Relaxed point defects in Sn5ZrCdO13 (C2/m)

Each is one defect in a periodic cell, named by the atoms that it adds and removes. Nearby atoms may have rearranged, and its site needn't be the most stable one. Unless it was free, the lattice is the bulk crystal's, which may come from another functional.

Cd in place of one Zr atom (Cd9O104Sn40Zr7, charge -2), loosely relaxed in r2SCAN:
160
Lattice="-0.5728 -6.4391 6.7519 0.5728 -6.4391 -6.7519 23.0622 -1.6098 -0.3953" pbc="T T T"
Sn 15.112 -8.046 -6.219
O 17.18 -8.039 -6.011
O 19.78 -8.044 -5.788
Sn 21.825 -8.049 -5.594
Cd 11.916 -6.476 -5.578
O 0.809 -6.443 -5.012
Sn 2.128 -8.05 -4.896
O 15.038 -6.439 -4.89
Sn 2.113 -4.829 -4.896
O 3.402 -6.434 -4.77
Sn 5.477 -6.45 -4.599
O 7.466 -6.6 -4.485
O 21.706 -9.658 -4.283
Zr 8.872 -8.008 -4.312
O 21.71 -6.439 -4.283
Cd 8.9 -4.835 -4.295
O 10.256 -9.711 -4.16
O 10.523 -6.759 -3.968
O 18.332 -9.649 -3.832
O 18.332 -6.434 -3.833
O 5.284 -8.067 -3.279
O 5.339 -4.834 -3.285
O 13.467 -8.051 -2.952
O 13.444 -4.824 -2.927
Zr 14.79 -9.649 -2.836
O 1.909 -8.054 -2.833
Zr 14.777 -6.435 -2.831
O 1.897 -4.833 -2.836
O 16.149 -11.262 -2.724
O 16.147 -8.041 -2.713
O 16.143 -4.823 -2.736
Sn 18.172 -11.262 -2.525
Sn 18.172 -8.042 -2.521
Sn 18.167 -4.823 -2.526
O 8.507 -11.275 -2.273
O 20.231 -11.266 -2.331
O 8.536 -8.064 -2.257
O 20.23 -8.045 -2.329
O 20.228 -4.827 -2.332
Sn 21.522 -9.656 -2.219
Sn 21.522 -6.436 -2.219
O 8.506 -4.835 -2.208
O 22.821 -11.266 -2.104
Cd 11.457 -7.982 -2.069
O 22.821 -8.048 -2.105
O 22.82 -4.826 -2.105
Cd 11.668 -11.272 -1.762
Cd 11.562 -4.832 -1.837
Sn 1.81 -9.664 -1.524
Sn 1.809 -6.442 -1.526
Sn 1.808 -3.224 -1.526
O 3.844 -6.437 -1.356
O 3.843 -3.234 -1.356
O 3.847 -9.677 -1.341
O 18.091 -12.871 -1.207
Sn 5.169 -11.276 -1.214
O 18.093 -9.655 -1.207
Sn 5.141 -8.061 -1.219
O 18.09 -6.431 -1.208
Sn 5.162 -4.836 -1.225
O 18.091 -3.216 -1.208
Sn 5.142 -1.612 -1.219
O 6.446 -9.663 -1.067
O 6.425 -6.463 -1.065
O 6.425 -3.211 -1.066
Sn 8.519 -9.673 -0.952
O 10.536 -9.619 -0.969
Sn 8.485 -6.437 -0.958
Sn 8.485 -3.234 -0.959
O 10.486 -6.435 -0.864
O 10.486 -3.229 -0.866
O 14.707 -12.857 -0.758
O 14.708 -9.671 -0.76
O 14.732 -6.426 -0.759
O 14.73 -3.226 -0.759
O 21.368 -12.877 -0.151
O 1.68 -11.272 -0.213
O 21.364 -9.658 -0.152
O 1.69 -8.052 -0.215
O 21.367 -6.438 -0.152
O 1.68 -4.832 -0.216
O 21.364 -3.219 -0.152
O 1.689 -1.613 -0.214
O 8.601 -11.274 0.332
O 12.564 -8.024 0.308
O 12.564 -1.626 0.311
O 12.542 -11.266 0.406
O 8.482 -8.059 0.363
O 8.395 -4.836 0.383
O 12.553 -4.827 0.381
O 8.481 -1.614 0.364
Sn 14.539 -8.045 0.532
Sn 14.544 -4.826 0.55
Sn 14.544 -11.264 0.56
O 16.607 -8.045 0.74
O 4.949 -11.272 0.843
O 16.61 -11.261 0.754
O 4.889 -8.04 0.829
O 4.954 -4.833 0.839
O 16.611 -4.822 0.754
O 4.888 -1.627 0.829
Sn 17.899 -12.872 0.853
Sn 17.9 -9.652 0.853
Sn 17.896 -6.433 0.853
Sn 17.896 -3.212 0.853
O 19.208 -11.264 0.966
O 19.207 -8.042 0.964
O 19.206 -4.824 0.967
Sn 21.252 -11.268 1.159
Cd 11.345 -9.614 1.171
Sn 21.251 -8.049 1.158
Cd 11.36 -6.457 1.209
Sn 21.25 -4.829 1.158
Cd 11.36 -3.194 1.207
O 0.236 -9.654 1.74
O 0.235 -6.442 1.74
O 0.235 -3.216 1.74
O 14.462 -9.65 1.862
Sn 1.556 -8.046 1.856
O 14.477 -6.439 1.861
Sn 1.541 -4.829 1.855
O 14.476 -3.214 1.861
O 2.829 -9.665 1.982
O 2.828 -6.43 1.981
O 2.828 -3.229 1.981
Sn 4.904 -9.655 2.154
Sn 4.91 -6.445 2.155
Sn 4.911 -3.221 2.155
O 6.893 -9.508 2.267
O 6.948 -6.451 2.299
O 6.948 -3.219 2.3
Zr 8.299 -8.1 2.438
Zr 8.298 -4.835 2.442
O 21.132 -9.657 2.469
O 21.136 -6.439 2.469
O 9.685 -6.397 2.593
O 9.953 -9.345 2.782
O 17.76 -9.65 2.92
O 17.758 -6.436 2.92
O 4.711 -8.039 3.473
O 4.763 -4.834 3.47
O 12.893 -8.035 3.801
O 12.884 -4.823 3.782
Zr 14.203 -9.651 3.922
O 1.336 -8.051 3.919
Zr 14.217 -6.436 3.916
O 1.327 -4.833 3.919
O 15.573 -8.045 4.04
Sn 17.598 -8.043 4.231
O 19.656 -8.044 4.424
Sn 20.947 -9.656 4.532
O 7.965 -8.044 4.494
Sn 20.951 -6.437 4.533
O 22.248 -8.049 4.648
Cd 10.879 -8.119 4.677
Sn 1.236 -6.442 5.228
O 3.274 -6.434 5.411
O 5.873 -6.45 5.685
O 9.963 -6.484 5.784
Sn 7.945 -6.438 5.803

Zr in place of one O atom (Cd8O103Sn40Zr9, charge +2), loosely relaxed in r2SCAN:
160
Lattice="-0.5728 -6.4391 6.7519 0.5728 -6.4391 -6.7519 23.0622 -1.6098 -0.3953" pbc="T T T"
Sn 15.122 -8.047 -6.195
O 17.162 -8.045 -6.079
O 19.74 -8.035 -5.824
Sn 21.755 -8.059 -5.672
Cd 12.106 -6.435 -5.306
O 0.752 -6.494 -5.067
O 3.392 -6.27 -5.056
Sn 2.119 -8.041 -5.017
O 15.057 -6.439 -4.877
Sn 1.831 -4.833 -4.846
O 21.673 -9.655 -4.352
Sn 5.563 -6.411 -4.441
O 21.759 -6.438 -4.361
O 7.586 -6.45 -4.336
Zr 8.952 -4.835 -4.251
Zr 8.936 -8.066 -4.242
O 10.28 -6.433 -4.165
O 10.197 -9.738 -4.068
O 18.271 -9.651 -3.87
O 18.259 -6.435 -3.878
O 5.196 -8.029 -3.257
O 5.295 -4.837 -3.121
O 13.375 -8.038 -2.983
O 13.376 -4.827 -3.016
O 1.988 -7.976 -2.945
Zr 14.774 -9.645 -2.835
Zr 14.774 -6.433 -2.825
O 1.939 -4.833 -2.843
O 16.093 -11.261 -2.68
O 16.097 -8.038 -2.688
O 16.094 -4.82 -2.701
Sn 18.135 -11.262 -2.558
Sn 18.148 -8.04 -2.558
Sn 18.145 -4.828 -2.56
O 20.189 -11.261 -2.382
O 20.208 -8.028 -2.406
O 20.208 -4.849 -2.407
Sn 21.46 -9.642 -2.292
Sn 21.509 -6.44 -2.285
O 8.256 -11.272 -2.159
O 22.759 -11.264 -2.218
O 22.81 -8.055 -2.192
O 8.806 -8.003 -2.201
O 8.597 -4.831 -2.217
O 22.81 -4.825 -2.193
Sn 1.689 -9.598 -1.726
Cd 11.817 -11.273 -1.645
Cd 11.682 -8.004 -1.615
Cd 11.752 -4.832 -1.593
Sn 1.78 -6.435 -1.544
Sn 1.78 -3.23 -1.543
Sn 6.019 -11.276 -1.404
O 3.821 -6.439 -1.254
O 3.822 -3.232 -1.254
O 18.067 -12.874 -1.246
O 3.713 -9.63 -1.192
O 18.078 -9.649 -1.246
O 6.652 -9.331 -1.234
Sn 5.118 -8.028 -1.17
O 18.07 -6.433 -1.247
O 18.076 -3.221 -1.246
Sn 5.114 -1.639 -1.172
O 6.461 -6.45 -1.06
Sn 5.166 -4.836 -1.109
O 6.46 -3.219 -1.06
Sn 8.644 -9.592 -0.871
Sn 8.525 -6.424 -0.897
Sn 8.525 -3.241 -0.893
O 14.59 -12.869 -0.762
O 10.596 -12.821 -0.774
O 10.601 -9.717 -0.778
O 14.589 -9.647 -0.763
O 14.595 -6.419 -0.758
O 14.587 -3.224 -0.76
O 10.525 -6.391 -0.723
O 10.525 -3.274 -0.72
O 1.625 -11.275 -0.326
O 1.6 -8.064 -0.312
O 1.651 -4.833 -0.255
O 1.599 -1.603 -0.311
O 21.383 -12.876 -0.218
O 21.347 -9.65 -0.223
O 21.386 -6.436 -0.211
O 21.348 -3.223 -0.223
Zr 3.69 -11.273 0.073
O 8.319 -11.271 0.381
O 8.528 -8.015 0.446
O 8.349 -4.833 0.439
O 8.526 -1.651 0.45
O 12.585 -11.265 0.492
O 12.552 -8.01 0.5
O 12.567 -4.827 0.536
O 12.546 -1.639 0.502
Sn 14.575 -11.256 0.569
Sn 14.557 -8.034 0.56
Sn 14.562 -4.82 0.586
O 16.597 -11.252 0.686
O 16.598 -8.041 0.683
O 16.601 -4.823 0.688
Sn 17.863 -12.872 0.812
Sn 17.889 -9.643 0.817
Sn 17.891 -6.432 0.818
Sn 17.882 -3.216 0.817
O 19.168 -11.27 0.926
O 4.979 -8.113 0.891
O 19.189 -8.039 0.927
O 5.003 -4.835 0.896
O 19.187 -4.824 0.929
O 4.979 -1.559 0.89
Sn 21.183 -11.254 1.082
Sn 21.23 -8.045 1.095
Sn 21.227 -4.827 1.095
Cd 11.532 -9.65 1.438
Cd 11.402 -6.419 1.421
Cd 11.403 -3.236 1.424
O 2.818 -9.835 1.694
O 0.18 -9.609 1.685
Sn 1.546 -8.062 1.735
O 0.233 -6.457 1.719
O 0.232 -3.207 1.72
Sn 1.515 -4.833 1.783
O 14.477 -9.642 1.877
O 2.832 -6.455 1.902
O 14.524 -6.439 1.883
O 2.831 -3.211 1.905
O 14.522 -3.202 1.882
Sn 4.886 -6.478 2.154
Sn 4.885 -3.192 2.157
Sn 4.99 -9.701 2.313
O 7.014 -9.658 2.417
O 21.099 -9.656 2.4
O 6.927 -6.506 2.384
O 21.126 -6.436 2.405
O 6.927 -3.166 2.385
Zr 8.364 -8.044 2.508
Zr 8.216 -4.836 2.485
O 9.708 -9.676 2.584
O 9.625 -6.373 2.683
O 17.701 -9.656 2.879
O 17.699 -6.436 2.884
O 4.792 -4.836 3.423
O 4.622 -8.08 3.493
O 12.835 -4.822 3.7
O 1.417 -8.133 3.805
O 12.797 -8.044 3.773
O 1.362 -4.835 3.844
Zr 14.191 -9.654 3.926
Zr 14.198 -6.438 3.916
O 15.518 -8.051 4.064
Sn 17.562 -8.048 4.195
O 19.616 -8.055 4.371
Sn 20.888 -9.675 4.46
O 22.188 -8.055 4.532
Sn 20.869 -6.44 4.457
O 8.236 -8.102 4.551
Sn 1.118 -6.514 5.023
Cd 11.101 -8.096 5.137
O 6.077 -6.779 5.519
O 3.14 -6.475 5.559
Sn 8.067 -6.515 5.885

Zr in place of one O atom (Cd8O103Sn40Zr9, charge +4), loosely relaxed in r2SCAN:
160
Lattice="-0.5728 -6.4391 6.7519 0.5728 -6.4391 -6.7519 23.0622 -1.6098 -0.3953" pbc="T T T"
Sn 15.038 -8.113 -5.938
O 17.09 -8.104 -5.921
Sn 18.411 -6.479 -5.779
O 19.711 -8.066 -5.672
Sn 21.782 -8.07 -5.577
Cd 11.522 -6.56 -5.411
O 0.778 -6.474 -5.09
Sn 2.076 -8.07 -4.994
O 3.378 -6.42 -4.907
Sn 5.376 -6.485 -4.807
Zr 8.787 -8.199 -4.657
O 7.495 -6.6 -4.743
O 15.109 -9.657 -4.586
O 14.914 -6.505 -4.626
O 21.705 -9.676 -4.263
Cd 12.381 -9.485 -4.269
O 21.7 -6.459 -4.27
O 18.196 -9.673 -3.699
O 18.186 -6.469 -3.713
O 5.396 -8.075 -3.492
O 5.555 -4.824 -3.525
Zr 10.993 -4.767 -3.043
O 1.947 -8.062 -2.922
O 1.905 -4.839 -2.932
O 13.456 -8.206 -2.753
O 13.603 -11.318 -2.739
O 8.672 -4.842 -2.748
O 13.027 -4.776 -2.727
O 8.701 -7.987 -2.597
Zr 14.735 -6.49 -2.581
O 16.226 -11.312 -2.477
Zr 15.038 -9.69 -2.494
O 15.982 -4.868 -2.48
Sn 18.285 -11.306 -2.395
Sn 18.226 -8.059 -2.378
O 16.106 -7.955 -2.402
Sn 18.158 -4.866 -2.398
O 20.276 -11.296 -2.294
O 20.243 -8.08 -2.305
O 20.209 -4.856 -2.323
Sn 21.575 -9.673 -2.196
Sn 21.527 -6.453 -2.2
Sn 21.524 -3.25 -2.199
O 22.852 -11.286 -2.103
O 22.836 -8.053 -2.096
O 22.82 -4.846 -2.094
O 10.567 -3.239 -1.707
Cd 11.858 -11.255 -1.556
Sn 1.839 -9.672 -1.609
Sn 1.823 -6.446 -1.615
O 3.904 -6.43 -1.596
O 10.61 -6.073 -1.566
Sn 1.806 -3.23 -1.62
O 3.889 -3.23 -1.577
O 3.917 -9.684 -1.46
Sn 5.223 -11.255 -1.431
Sn 5.163 -8.041 -1.434
Sn 5.16 -4.827 -1.447
O 6.481 -3.216 -1.351
O 6.534 -9.612 -1.339
Sn 8.575 -9.615 -1.316
Cd 11.853 -7.791 -1.342
O 6.508 -6.425 -1.325
Sn 8.531 -6.412 -1.295
Sn 8.488 -3.183 -1.322
O 18.006 -12.927 -1.102
O 18.002 -9.688 -1.101
O 10.595 -9.571 -1.148
O 18.074 -6.454 -1.077
O 18.07 -3.276 -1.08
O 10.487 -12.796 -0.929
O 14.516 -12.968 -0.512
O 14.523 -9.709 -0.504
O 14.38 -6.433 -0.504
O 14.316 -3.365 -0.506
Cd 11.864 -4.203 -0.368
O 1.729 -11.278 -0.293
O 1.763 -8.055 -0.302
O 1.768 -4.838 -0.306
O 1.771 -1.625 -0.299
O 21.315 -12.9 -0.138
O 21.298 -9.678 -0.142
O 21.281 -6.457 -0.137
O 21.281 -3.242 -0.136
O 8.654 -7.993 0.045
O 8.628 -4.785 -0.026
O 8.558 -1.638 0.049
O 8.404 -11.212 0.056
O 12.458 -11.423 0.627
O 4.921 -8.018 0.615
O 4.991 -4.829 0.617
O 4.978 -1.636 0.629
O 5.318 -11.253 0.714
O 12.478 -8.005 0.748
O 12.394 -1.81 0.696
Sn 14.464 -11.338 0.829
Sn 14.524 -8.105 0.806
O 16.552 -8.085 0.835
O 16.507 -11.314 0.868
Sn 14.59 -4.899 0.928
O 16.584 -4.872 0.85
O 19.13 -11.311 1.047
Cd 11.217 -9.718 1.014
Sn 17.86 -9.705 0.975
Sn 17.908 -6.483 0.991
Sn 17.888 -3.245 0.988
O 19.151 -8.101 1.079
O 19.155 -4.857 1.132
Sn 21.204 -11.286 1.173
Sn 21.221 -8.07 1.175
Sn 21.226 -4.85 1.18
O 12.57 -4.878 1.374
O 0.2 -9.65 1.668
O 0.214 -6.442 1.658
O 0.22 -3.238 1.658
Sn 1.437 -11.282 1.755
O 2.776 -9.694 1.843
Sn 1.495 -8.04 1.756
Sn 1.515 -4.841 1.759
Zr 7.606 -11.18 1.896
Sn 4.751 -9.595 1.947
O 2.826 -6.439 1.861
Sn 4.878 -6.423 1.931
O 2.821 -3.229 1.87
Sn 4.851 -3.242 1.936
O 6.807 -9.396 2.021
O 6.999 -6.436 1.973
O 6.967 -3.285 1.997
O 14.348 -9.72 2.115
Zr 8.312 -7.989 2.122
Zr 8.38 -4.87 2.119
O 14.553 -6.552 2.164
O 9.483 -9.905 2.306
Cd 11.846 -6.65 2.346
O 9.68 -6.46 2.337
O 9.647 -3.243 2.282
O 21.115 -9.681 2.483
O 21.132 -6.464 2.489
O 17.615 -9.705 3.036
O 17.629 -6.497 3.049
O 4.76 -8.007 3.267
O 4.86 -4.832 3.263
O 1.373 -8.052 3.83
O 1.362 -4.84 3.835
O 12.873 -7.975 3.929
Zr 14.152 -9.69 4.15
O 8.053 -8.011 4.174
O 8.088 -4.814 4.182
O 15.53 -8.222 4.346
Zr 14.462 -6.488 4.251
Sn 17.649 -8.112 4.367
O 19.668 -8.068 4.452
Sn 21.006 -6.472 4.556
O 22.267 -8.089 4.654
Sn 1.256 -6.446 5.146
Sn 4.557 -8.038 5.318
Cd 11.264 -7.879 5.319
O 3.33 -6.394 5.317
O 5.925 -6.454 5.431
Sn 7.944 -6.417 5.483

Zr in place of one O atom (Cd8O103Sn40Zr9, charge +6), loosely relaxed in r2SCAN:
160
Lattice="-0.5728 -6.4391 6.7519 0.5728 -6.4391 -6.7519 23.0622 -1.6098 -0.3953" pbc="T T T"
Sn 15.067 -8.139 -6.003
O 17.088 -8.107 -5.942
O 19.708 -8.079 -5.696
Sn 21.784 -8.08 -5.581
Cd 11.927 -6.603 -5.604
O 0.781 -6.491 -5.065
Sn 2.076 -8.089 -4.975
Sn 1.999 -4.853 -4.981
O 3.371 -6.427 -4.881
Zr 8.915 -8.099 -4.741
Sn 5.342 -6.519 -4.718
O 14.756 -6.528 -4.704
O 15.058 -9.675 -4.635
O 7.439 -6.715 -4.469
O 10.11 -6.333 -4.352
O 21.692 -9.686 -4.269
Cd 12.44 -9.612 -4.341
O 21.686 -6.467 -4.277
O 10.227 -9.574 -4.225
O 18.156 -9.687 -3.728
O 18.172 -6.479 -3.743
O 5.597 -4.829 -3.462
O 5.322 -8.106 -3.406
Zr 10.843 -4.907 -3.025
O 1.989 -8.076 -2.895
O 1.921 -4.847 -2.915
O 13.524 -11.324 -2.798
O 13.39 -8.223 -2.816
O 12.903 -4.876 -2.76
Zr 14.7 -6.506 -2.627
O 15.948 -4.906 -2.558
O 8.546 -4.827 -2.586
O 16.184 -11.34 -2.524
Zr 15.051 -9.694 -2.538
O 16.073 -7.956 -2.478
Sn 18.271 -11.321 -2.423
O 8.631 -11.239 -2.435
Sn 18.216 -8.07 -2.411
Sn 18.164 -4.879 -2.424
O 20.258 -11.304 -2.298
O 20.226 -8.094 -2.311
O 20.199 -4.865 -2.328
Sn 21.559 -9.687 -2.202
Sn 21.513 -6.466 -2.206
Sn 21.515 -3.26 -2.205
O 22.842 -11.294 -2.108
O 22.821 -8.066 -2.103
O 22.805 -4.858 -2.1
O 10.5 -3.349 -1.675
Cd 11.804 -11.136 -1.581
Sn 1.82 -9.685 -1.589
Sn 1.796 -6.452 -1.604
Sn 1.778 -3.238 -1.605
O 3.903 -6.426 -1.528
O 10.4 -6.263 -1.535
O 3.875 -3.241 -1.532
Sn 5.202 -11.293 -1.366
O 3.921 -9.722 -1.356
Sn 5.102 -8.061 -1.367
Sn 5.131 -4.822 -1.391
Sn 5.089 -1.613 -1.373
O 6.545 -9.609 -1.308
Cd 11.892 -7.791 -1.328
O 6.514 -6.459 -1.31
O 6.466 -3.207 -1.27
Sn 8.454 -3.18 -1.292
O 17.978 -12.936 -1.13
O 17.93 -9.7 -1.14
O 10.471 -9.501 -1.071
O 18.038 -6.469 -1.109
O 18.021 -3.286 -1.112
O 10.489 -12.772 -0.954
Sn 8.503 -9.766 -1.024
Sn 8.452 -6.262 -0.997
O 14.457 -12.971 -0.552
O 14.506 -9.717 -0.559
O 14.381 -6.465 -0.551
Cd 12.144 -4.082 -0.566
O 14.398 -3.398 -0.561
O 1.718 -11.289 -0.276
O 1.779 -8.063 -0.286
O 1.765 -4.847 -0.292
O 1.771 -1.633 -0.283
O 21.318 -12.908 -0.14
O 21.303 -9.686 -0.145
O 21.284 -6.467 -0.141
O 21.285 -3.251 -0.14
O 8.545 -7.994 0.037
O 8.617 -1.648 0.074
O 8.374 -11.349 0.216
O 8.603 -4.65 0.162
O 12.406 -1.933 0.54
O 12.449 -11.295 0.579
O 4.982 -8.021 0.679
O 12.484 -8.004 0.734
O 5.079 -4.831 0.681
O 5.016 -1.643 0.7
O 5.376 -11.3 0.794
Sn 14.481 -11.345 0.775
O 16.499 -11.334 0.844
Sn 14.538 -8.124 0.767
O 16.549 -8.096 0.811
O 16.593 -4.89 0.836
Sn 17.855 -12.926 0.945
Sn 17.861 -9.714 0.947
Sn 14.618 -4.942 0.904
O 19.125 -11.315 1.018
O 19.15 -8.118 1.048
Sn 17.925 -6.498 0.965
Sn 17.897 -3.258 0.963
O 19.156 -4.867 1.103
Sn 21.204 -11.293 1.169
Cd 11.222 -9.642 1.152
Sn 21.225 -8.079 1.17
O 12.571 -4.922 1.226
Sn 21.229 -4.858 1.175
O 0.204 -9.658 1.683
O 0.222 -6.451 1.676
O 0.226 -3.25 1.68
Sn 1.491 -8.053 1.772
Sn 1.515 -4.85 1.775
O 2.79 -9.708 1.862
O 2.836 -6.449 1.88
O 2.843 -3.249 1.879
Sn 4.754 -9.604 2.001
Sn 4.861 -6.425 1.993
O 7.018 -6.402 2.045
Sn 4.871 -3.246 2.005
Zr 7.539 -11.279 2.071
O 14.333 -9.741 2.064
O 6.83 -9.431 2.079
O 14.524 -6.581 2.136
Zr 8.275 -7.98 2.193
O 7.013 -3.174 2.187
Cd 11.838 -6.61 2.293
Zr 8.345 -4.796 2.286
O 9.447 -9.924 2.359
O 9.656 -6.441 2.384
O 21.106 -9.689 2.478
O 21.119 -6.473 2.483
O 17.582 -9.714 3.011
O 17.62 -6.509 3.023
O 4.791 -8.016 3.325
O 4.89 -4.842 3.331
O 1.392 -8.06 3.848
O 12.832 -8.023 3.883
O 1.391 -4.847 3.856
Zr 14.201 -9.691 4.091
O 8.078 -8.009 4.228
Zr 14.408 -6.496 4.213
O 15.503 -8.21 4.309
Sn 17.651 -8.119 4.342
O 19.659 -8.079 4.448
O 22.253 -8.096 4.647
Sn 20.992 -6.479 4.551
Cd 11.097 -7.901 5.074
Sn 1.229 -6.454 5.159
O 3.319 -6.41 5.369
O 5.927 -6.487 5.495
Sn 7.928 -6.434 5.528

Zr in place of one O atom (Cd8O103Sn40Zr9, charge +3, atomic moments summing to 0.8 μB), loosely relaxed in r2SCAN:
160
Lattice="-0.5728 -6.4391 6.7519 0.5728 -6.4391 -6.7519 23.0622 -1.6098 -0.3953" pbc="T T T"
Sn 15.127 -8.044 -6.168
O 17.164 -8.047 -6.079
O 19.741 -8.038 -5.822
Sn 21.755 -8.06 -5.686
Cd 12.147 -6.442 -5.203
Sn 2.113 -8.036 -5.051
O 0.766 -6.488 -5.099
O 3.416 -6.26 -5.093
O 15.064 -6.437 -4.854
Sn 1.841 -4.829 -4.868
O 21.694 -9.658 -4.367
Sn 5.567 -6.425 -4.448
O 21.782 -6.44 -4.375
O 7.58 -6.444 -4.335
Zr 8.913 -8.072 -4.206
Zr 8.964 -4.838 -4.217
O 10.177 -9.734 -4.056
O 10.261 -6.458 -4.127
O 18.268 -9.653 -3.87
O 18.253 -6.437 -3.877
O 5.235 -8.061 -3.266
O 5.302 -4.831 -3.163
O 2.012 -7.97 -2.978
O 13.371 -8.031 -2.983
O 13.368 -4.827 -3.004
O 1.951 -4.827 -2.87
Zr 14.774 -9.647 -2.816
Zr 14.787 -6.434 -2.802
O 16.088 -11.262 -2.659
O 16.093 -8.042 -2.664
O 16.094 -4.82 -2.676
Sn 18.136 -11.265 -2.557
Sn 18.149 -8.043 -2.557
Sn 18.15 -4.831 -2.559
O 20.196 -11.261 -2.4
O 20.214 -8.027 -2.423
O 20.215 -4.85 -2.424
Sn 21.46 -9.643 -2.31
Sn 21.512 -6.439 -2.303
O 22.771 -11.264 -2.231
O 22.818 -8.058 -2.207
O 8.688 -8.047 -2.167
O 8.576 -4.834 -2.198
O 22.818 -4.819 -2.208
O 8.218 -11.272 -2.142
Sn 1.695 -9.587 -1.77
Sn 6.141 -11.272 -1.634
Cd 11.843 -11.274 -1.573
Cd 11.729 -8.017 -1.565
Sn 1.777 -6.429 -1.573
Cd 11.758 -4.836 -1.559
Sn 1.777 -3.224 -1.573
O 3.822 -6.434 -1.294
O 3.822 -3.231 -1.293
O 18.08 -12.876 -1.245
O 3.762 -9.67 -1.241
O 18.091 -9.652 -1.245
Sn 5.101 -8.026 -1.194
O 18.08 -6.436 -1.247
Sn 5.164 -4.834 -1.154
O 18.089 -3.222 -1.246
Sn 5.103 -1.644 -1.197
O 6.449 -6.462 -1.069
O 6.45 -3.209 -1.066
O 6.583 -9.423 -1.04
Sn 8.519 -6.432 -0.888
Sn 8.52 -3.239 -0.883
Sn 8.656 -9.591 -0.796
O 14.563 -12.868 -0.742
O 10.601 -12.835 -0.748
O 10.603 -9.708 -0.746
O 14.56 -9.646 -0.742
O 10.513 -6.414 -0.721
O 14.571 -6.42 -0.738
O 10.514 -3.258 -0.719
O 14.564 -3.221 -0.738
O 1.645 -11.27 -0.347
O 1.645 -8.074 -0.347
O 1.662 -4.828 -0.285
O 1.644 -1.58 -0.347
O 21.39 -12.877 -0.234
O 21.355 -9.654 -0.24
O 21.391 -6.438 -0.231
O 21.357 -3.223 -0.24
Zr 3.676 -11.275 0.024
O 8.351 -11.275 0.414
O 8.338 -4.836 0.442
O 8.487 -8.001 0.479
O 12.55 -8.015 0.545
O 8.487 -1.667 0.48
O 12.546 -1.635 0.546
O 12.577 -11.267 0.553
Sn 14.575 -11.255 0.593
Sn 14.559 -8.032 0.586
O 12.554 -4.829 0.561
Sn 14.557 -4.819 0.608
O 16.598 -11.254 0.682
O 16.597 -8.042 0.682
O 16.596 -4.825 0.686
Sn 17.866 -12.874 0.812
Sn 17.889 -9.644 0.816
Sn 17.888 -6.432 0.817
O 4.998 -4.834 0.849
Sn 17.882 -3.219 0.816
O 19.169 -11.272 0.93
O 4.959 -8.117 0.861
O 19.188 -8.04 0.927
O 19.187 -4.826 0.927
O 4.961 -1.547 0.861
Sn 21.182 -11.257 1.068
Sn 21.224 -8.047 1.075
Sn 21.222 -4.829 1.075
Cd 11.57 -9.649 1.537
Cd 11.406 -6.425 1.453
Cd 11.407 -3.233 1.454
O 2.842 -9.843 1.656
O 0.192 -9.61 1.651
Sn 1.541 -8.063 1.698
O 0.238 -6.459 1.684
Sn 1.503 -4.829 1.747
O 0.237 -3.2 1.684
O 14.484 -9.641 1.899
O 2.827 -6.455 1.865
O 14.522 -6.435 1.904
O 2.827 -3.207 1.865
O 14.52 -3.204 1.902
Sn 4.873 -6.483 2.082
Sn 4.873 -3.182 2.079
Sn 4.995 -9.682 2.294
O 7.008 -9.667 2.416
O 21.12 -9.658 2.384
O 6.894 -6.479 2.41
O 21.146 -6.438 2.388
O 6.895 -3.195 2.407
Zr 8.34 -8.043 2.545
Zr 8.234 -4.837 2.469
O 9.689 -9.657 2.622
O 9.604 -6.381 2.695
O 17.698 -9.658 2.88
O 17.695 -6.438 2.884
O 4.705 -4.832 3.354
O 4.662 -8.049 3.484
O 12.825 -4.823 3.726
O 1.439 -8.126 3.772
O 12.794 -8.051 3.773
O 1.377 -4.827 3.815
Zr 14.202 -9.654 3.95
Zr 14.2 -6.437 3.936
O 15.516 -8.048 4.087
Sn 17.566 -8.049 4.196
Sn 20.888 -9.673 4.443
O 19.624 -8.054 4.353
Sn 20.871 -6.438 4.438
O 22.198 -8.052 4.519
O 8.116 -8.066 4.584
Sn 1.121 -6.507 4.978
Cd 11.151 -8.091 5.189
O 3.191 -6.436 5.508
O 6.01 -6.684 5.707
Sn 8.082 -6.519 5.951
